Relaxed surfaces of Er2CdS4 (Fd-3m)

Miller indices refer to the conventional cell with roughly a = 11.1 Å. A slab's termination, or an adsorbate's site, needn't be the most stable one. Unless it was free, the lattice is the bulk crystal's, which may come from another functional.

A (100) slab (8 Cd, 16 Er and 32 S atoms), relaxed in r2SCAN+rVV10 with the first 26 atoms held:
56
Lattice="7.8551 0 0 0 15.7102 0 0 0 26.3888" pbc="T T F"
S 1.849 1.964 11.724
S 6.006 1.964 11.724
S 1.849 9.819 11.724
S 6.006 9.819 11.724
Er 0 0 11.806
Er 0 3.928 11.806
Er 0 7.855 11.806
Er 0 11.783 11.806
S 1.849 5.891 11.887
S 6.006 5.891 11.887
S 1.849 13.746 11.887
S 6.006 13.746 11.887
Cd 3.928 1.964 13.194
Cd 3.928 9.819 13.194
S 0 4.043 14.502
S 0 7.74 14.502
S 0 11.898 14.502
S 0 15.595 14.502
Er 1.964 5.891 14.583
Er 5.891 5.891 14.583
Er 1.964 13.746 14.583
Er 5.891 13.746 14.583
S 3.928 4.043 14.664
S 3.928 7.74 14.664
S 3.928 11.898 14.664
S 3.928 15.595 14.664
S 3.928 0.051 8.762
Cd 0 5.891 8.797
S 3.928 11.732 8.762
S 3.928 3.733 8.869
S 3.928 8.05 8.869
S 0 3.593 8.997
S 0 8.189 8.997
S 0 0.22 9.138
S 0 11.563 9.138
Er 2.086 1.81 9.158
Er 5.769 1.81 9.158
Er 2.086 9.972 9.158
Er 5.769 9.972 9.158
Cd 3.928 5.891 10.176
Cd 3.928 13.746 10.312
Cd 0 1.751 16.212
Cd 0 10.032 16.212
Er 3.928 3.619 17.214
Er 3.928 8.164 17.214
Er 3.928 11.86 17.25
S 2.111 13.746 17.25
S 5.744 13.746 17.25
Er 3.928 15.633 17.25
S 2.323 5.891 17.387
S 5.532 5.891 17.387
Cd 0 5.891 17.477
S 2.088 1.915 17.606
S 5.767 1.915 17.606
S 2.088 9.867 17.606
S 5.767 9.867 17.606

A (310) slab (12 Cd, 24 Er and 48 S atoms), relaxed in r2SCAN+rVV10:
84
Lattice="11.1088 0 0 0 17.5646 0 0 0 25.9216" pbc="T T F"
S 2.377 10.891 7.514
S 8.721 10.415 7.638
S 5.442 4.25 8.229
Er 10.958 11.203 8.269
S 0.417 4.459 8.63
S 0.189 13.777 8.565
S 5.476 13.261 8.728
Er 2.893 13.185 8.778
Er 3.072 4.61 8.872
Cd 3.493 9.364 9.061
S 8.312 16.006 9.24
S 8.475 6.955 9.412
S 3.03 15.761 9.541
Er 11.028 6.83 9.629
S 2.681 7.067 9.635
Cd 0.528 16.134 9.595
Er 5.72 15.742 9.653
Cd 6.765 5.197 10.04
Er 8.277 9.465 9.971
S 5.668 0.741 10.174
S 11.047 9.52 10.25
Er 8.241 0.795 10.445
S 10.995 0.839 10.364
S 5.589 9.661 10.39
Cd 9.412 14.108 10.424
Er 0.064 3.449 11.062
S 8.465 3.366 11.101
Er 5.632 12.234 11.142
S 2.787 3.581 11.237
S 8.309 12.048 11.185
S 2.901 12.383 11.248
Cd 4.281 1.641 12.037
S 0.126 5.982 12.061
Cd 1.385 10.471 12.066
S 5.559 14.783 12.07
S 5.516 6.128 12.245
S 0.127 15.035 12.159
Er 2.867 15.01 12.175
Er 2.829 6.066 12.252
S 8.297 8.874 12.79
S 8.465 0.102 12.945
Er 5.644 8.677 12.912
Er 0.09 0.105 13.009
S 2.911 8.681 12.977
S 2.743 17.473 13.131
Er 8.383 2.716 13.67
S 11.071 2.654 13.677
Er 8.422 11.336 13.746
S 5.682 11.312 13.763
S 5.68 2.8 13.86
Cd 9.835 7.141 13.885
S 0.004 11.564 13.851
Cd 6.939 15.876 13.856
S 8.341 5.202 14.684
S 8.456 13.963 14.673
S 2.755 14.299 14.736
S 2.911 5.417 14.821
Er 0.077 14.113 14.78
Er 5.618 5.333 14.86
Er 2.687 7.987 15.477
Cd 3.858 12.239 15.497
S 0.035 16.686 15.532
S 5.44 7.943 15.558
S 0.113 8.041 15.748
S 5.492 16.827 15.672
Cd 1.21 3.585 15.882
Er 2.722 16.882 15.951
S 8.236 1.715 16.286
Er 5.474 1.952 16.292
Cd 6.083 10.213 16.327
Er 0.166 10.604 16.268
S 8.584 10.586 16.38
S 2.921 1.827 16.509
S 2.757 10.34 16.682
Cd 9.048 16.983 16.861
Er 8.626 4.173 17.049
Er 8.448 13.162 17.144
S 11.031 13.086 17.194
S 5.971 4.323 17.292
S 5.743 12.57 17.356
S 10.996 4.533 17.693
Er 5.403 15.144 17.653
S 3.167 15.932 18.284
S 7.931 15.456 18.408

A (111) slab (8 Cd, 16 Er and 32 S atoms), relaxed in r2SCAN+rVV10:
56
Lattice="7.8551 0 0 0 13.6055 0 0 0 28.1074" pbc="T T F"
Er 1.964 1.035 8.044
S 5.891 5.849 9.089
S 4.147 9.034 9.135
S 7.636 9.034 9.135
S 0.107 2.128 9.259
S 3.821 2.128 9.259
S 1.964 12.551 9.332
S 1.964 5.603 9.355
S 5.891 12.553 9.482
Cd 1.964 9.865 9.58
Cd 5.891 3.559 9.703
Er 3.941 6.842 10.605
Er 7.842 6.842 10.605
Er 5.891 10.191 10.726
Er 1.964 3.505 10.874
Er 3.99 13.515 10.986
Er 7.792 13.515 10.986
S 5.891 7.908 12.194
S 1.964 1.163 12.276
S 0.065 4.62 12.338
S 3.863 4.62 12.338
S 1.964 7.857 12.281
S 5.891 1.019 12.502
S 4.035 11.345 12.479
S 7.748 11.345 12.479
Cd 5.891 3.451 13.353
Cd 1.964 10.138 13.434
Er 1.964 5.784 13.946
Er 5.891 12.356 14.161
Cd 5.891 8.003 14.674
Cd 1.964 1.085 14.754
S 1.964 3.516 15.605
S 0.107 6.796 15.629
S 3.82 6.796 15.629
S 5.891 3.373 15.832
S 5.891 10.284 15.826
S 3.992 13.521 15.769
S 7.791 13.521 15.769
S 1.964 10.233 15.914
Er 0.063 4.625 17.121
Er 3.865 4.625 17.121
Er 5.891 1.031 17.233
Er 1.964 7.95 17.381
Er 0.013 11.298 17.502
Er 3.914 11.298 17.502
Cd 1.964 0.976 18.404
Cd 5.891 8.275 18.528
S 1.964 5.588 18.626
S 4.034 2.408 18.848
S 7.748 2.408 18.848
S 5.891 5.59 18.776
S 5.891 12.538 18.753
S 0.219 9.106 18.972
S 3.708 9.106 18.972
S 1.964 12.292 19.018
Er 5.891 3.501 20.063

A (100) slab (12 Cd, 24 Er and 48 S atoms), relaxed in r2SCAN+rVV10 with the first 30 atoms held:
84
Lattice="7.8551 0 0 0 15.7102 0 0 0 31.9432" pbc="T T F"
Cd 3.928 1.964 13.194
Cd 3.928 9.819 13.194
S 0 4.043 14.502
S 0 7.74 14.502
S 0 11.898 14.502
S 0 15.595 14.502
Er 1.964 5.891 14.583
Er 5.891 5.891 14.583
Er 1.964 13.746 14.583
Er 5.891 13.746 14.583
S 3.928 4.043 14.664
S 3.928 7.74 14.664
S 3.928 11.898 14.664
S 3.928 15.595 14.664
Cd 0 1.964 15.972
Cd 0 9.819 15.972
S 2.079 5.891 17.279
S 5.776 5.891 17.279
S 2.079 13.746 17.279
S 5.776 13.746 17.279
Er 3.928 0 17.36
S 2.079 1.964 17.442
S 5.776 1.964 17.442
Er 3.928 3.928 17.36
Er 3.928 7.855 17.36
S 2.079 9.819 17.442
S 5.776 9.819 17.442
Er 3.928 11.783 17.36
Cd 0 5.891 18.749
Cd 0 13.746 18.749
S 3.928 0.075 8.772
S 3.928 11.709 8.771
S 3.928 3.722 8.922
S 3.928 8.063 8.922
S 0 3.574 9.032
Cd 0 5.892 9.031
S 0 8.21 9.031
S 0 0.212 9.14
S 0 11.573 9.14
Er 2.085 1.826 9.233
Er 5.77 1.826 9.233
Er 2.085 9.958 9.233
Er 5.77 9.958 9.233
Cd 3.928 5.892 10.2
Cd 3.928 13.747 10.248
S 1.838 1.936 11.822
S 6.017 1.936 11.822
Er 0 3.879 11.85
S 1.813 5.892 11.8
S 6.042 5.892 11.8
Er 0 7.905 11.849
S 1.839 9.848 11.821
S 6.017 9.848 11.821
Er 0 11.862 11.752
Er 0 15.632 11.752
S 1.898 13.747 11.89
S 5.958 13.747 11.89
S 0 0.133 20.134
S 3.928 0.115 20.054
Er 2.009 1.985 20.145
Er 5.846 1.985 20.145
S 3.928 3.862 20.072
S 3.928 7.922 20.072
Er 2.009 9.798 20.146
Er 5.846 9.798 20.146
S 0 11.65 20.132
S 3.928 11.668 20.052
S 0 3.806 20.181
S 0 7.978 20.182
Cd 3.928 5.893 21.762
Cd 3.928 11.929 22.607
Cd 3.928 15.59 22.615
Er 0 11.874 22.698
Er 0 15.62 22.699
Er 0 3.966 22.767
Er 0 7.822 22.767
S 1.835 9.956 22.85
S 6.02 9.956 22.85
S 1.834 1.83 22.851
S 6.021 1.83 22.851
S 1.76 5.893 23.074
S 6.095 5.893 23.074
S 1.963 13.749 23.12
S 5.892 13.749 23.12
